Relaxed structures from a DFT study of CNH adsorbed on Mo/Si-terminated tetragonal MoSi2(110)

They can include metastable forms and reference structures, such as a clean host or a free molecule. Learned potentials proposed many of the starting structures, and made any amorphous part.

A slab (CHMo28NSi56), relaxed in rev-vdW-DF2 with the first 42 atoms held:
87
Lattice="12.0174 0 0 -6.0044 10.4182 0 0 0 25" pbc="T T F"
Si 10.746 0.245 6
Mo 8.155 0.744 6
Si 5.564 1.243 6
Si 3.021 1.733 6
Mo 0.43 2.232 6
Si 9.857 2.732 6
Si 7.314 3.222 6
Mo 4.723 3.721 6
Si 2.132 4.22 6
Si -0.411 4.71 6
Mo -3.002 5.209 6
Si 6.424 5.708 6
Si 3.881 6.198 6
Mo 1.29 6.697 6
Si -1.301 7.197 6
Si -3.844 7.686 6
Mo 5.583 8.186 6
Si 2.992 8.685 6
Si 0.449 9.175 6
Mo -2.142 9.674 6
Si -4.733 10.173 6
Mo 0 0 8.274
Si 9.426 0.499 8.274
Si 6.884 0.989 8.274
Mo 4.293 1.488 8.274
Si 1.702 1.988 8.274
Si -0.841 2.477 8.274
Mo 8.585 2.977 8.274
Si 5.994 3.476 8.274
Si 3.451 3.966 8.274
Mo 0.86 4.465 8.274
Si -1.731 4.964 8.274
Si 7.744 5.454 8.274
Mo 5.153 5.953 8.274
Si 2.562 6.452 8.274
Si 0.019 6.942 8.274
Mo -2.572 7.441 8.274
Si 6.854 7.941 8.274
Si 4.312 8.431 8.274
Mo 1.721 8.93 8.274
Si -0.871 9.429 8.274
Si -3.413 9.919 8.274
Si 10.729 0.248 10.547
Mo 8.15 0.745 10.518
Mo 0.426 2.215 10.537
Mo 4.722 3.721 10.515
Mo -3.002 5.209 10.512
Mo 1.291 6.697 10.515
Mo 5.587 8.203 10.537
Mo -2.137 9.673 10.518
Si -4.716 10.17 10.548
Si 5.564 1.245 10.57
Si 3.022 1.734 10.574
Si 9.855 2.732 10.575
Si 7.313 3.224 10.568
Si 2.131 4.219 10.569
Si -0.411 4.708 10.568
Si 6.424 5.709 10.568
Si 3.882 6.199 10.569
Si -1.3 7.194 10.569
Si -3.842 7.686 10.575
Si 2.991 8.684 10.574
Si 0.449 9.173 10.57
Mo 4.291 1.49 12.723
Mo 8.582 2.98 12.723
Mo 0.859 4.461 12.72
Mo 5.155 5.957 12.72
Mo -2.569 7.438 12.723
Mo 1.722 8.927 12.723
Mo 0.001 -0.001 12.78
Si 9.394 0.504 12.831
Si 6.905 0.984 12.829
Si 1.684 2.003 12.841
Si -0.82 2.487 12.846
Si 5.968 3.476 12.822
Si 3.481 3.967 12.825
Si -1.756 4.964 12.819
Si 7.769 5.453 12.818
Si 2.532 6.451 12.826
Si 0.045 6.942 12.822
Si 6.834 7.929 12.845
Si 4.329 8.413 12.84
Si -0.893 9.434 12.828
Si -3.381 9.914 12.832
C 6.011 10.406 14.81
N -5.916 10.392 16.007
H 11.502 0.007 16.819

A slab (CHMo28NSi56), relaxed in rev-vdW-DF2 with the first 42 atoms held:
87
Lattice="12.0174 0 0 -6.0044 10.4182 0 0 0 25" pbc="T T F"
Si 10.746 0.245 6
Mo 8.155 0.744 6
Si 5.564 1.243 6
Si 3.021 1.733 6
Mo 0.43 2.232 6
Si 9.857 2.732 6
Si 7.314 3.222 6
Mo 4.723 3.721 6
Si 2.132 4.22 6
Si -0.411 4.71 6
Mo -3.002 5.209 6
Si 6.424 5.708 6
Si 3.881 6.198 6
Mo 1.29 6.697 6
Si -1.301 7.197 6
Si -3.844 7.686 6
Mo 5.583 8.186 6
Si 2.992 8.685 6
Si 0.449 9.175 6
Mo -2.142 9.674 6
Si -4.733 10.173 6
Mo 0 0 8.274
Si 9.426 0.499 8.274
Si 6.884 0.989 8.274
Mo 4.293 1.488 8.274
Si 1.702 1.988 8.274
Si -0.841 2.477 8.274
Mo 8.585 2.977 8.274
Si 5.994 3.476 8.274
Si 3.451 3.966 8.274
Mo 0.86 4.465 8.274
Si -1.731 4.964 8.274
Si 7.744 5.454 8.274
Mo 5.153 5.953 8.274
Si 2.562 6.452 8.274
Si 0.019 6.942 8.274
Mo -2.572 7.441 8.274
Si 6.854 7.941 8.274
Si 4.312 8.431 8.274
Mo 1.721 8.93 8.274
Si -0.871 9.429 8.274
Si -3.413 9.919 8.274
Mo 8.16 0.745 10.516
Mo 0.431 2.247 10.501
Mo 4.72 3.709 10.509
Mo -3.003 5.209 10.515
Mo 1.288 6.696 10.518
Mo -2.144 9.673 10.516
Si 10.75 0.258 10.578
Si 5.568 1.236 10.556
Si 3.015 1.731 10.553
Si 9.855 2.736 10.559
Si 7.307 3.219 10.564
Si 2.137 4.218 10.568
Si -0.413 4.712 10.563
Si 6.431 5.693 10.585
Si 3.87 6.187 10.6
Si -1.297 7.197 10.568
Si -3.838 7.681 10.551
Mo 5.583 8.178 10.578
Si 2.986 8.68 10.552
Si 0.448 9.176 10.567
Si -4.731 10.183 10.577
Mo 0.022 0.082 12.728
Mo 4.294 1.471 12.696
Mo 8.576 2.986 12.712
Mo 0.851 4.466 12.711
Mo -2.569 7.44 12.714
Mo 1.724 8.933 12.714
Si 9.403 0.545 12.848
Si 6.896 0.983 12.812
Si 1.708 2.015 12.791
Si -0.835 2.489 12.788
Si 5.962 3.441 12.809
Si 3.482 3.939 12.836
Si -1.753 4.966 12.826
Si 7.804 5.452 12.833
Mo 5.141 5.869 12.801
Si 2.506 6.446 12.843
Si 0.045 6.951 12.832
Si 4.238 8.561 12.849
Si -0.887 9.428 12.821
Si -3.387 9.939 12.84
Si 6.947 7.986 12.851
C 5.478 7.723 14.02
N 5.319 6.678 14.861
H 4.435 6.685 15.389
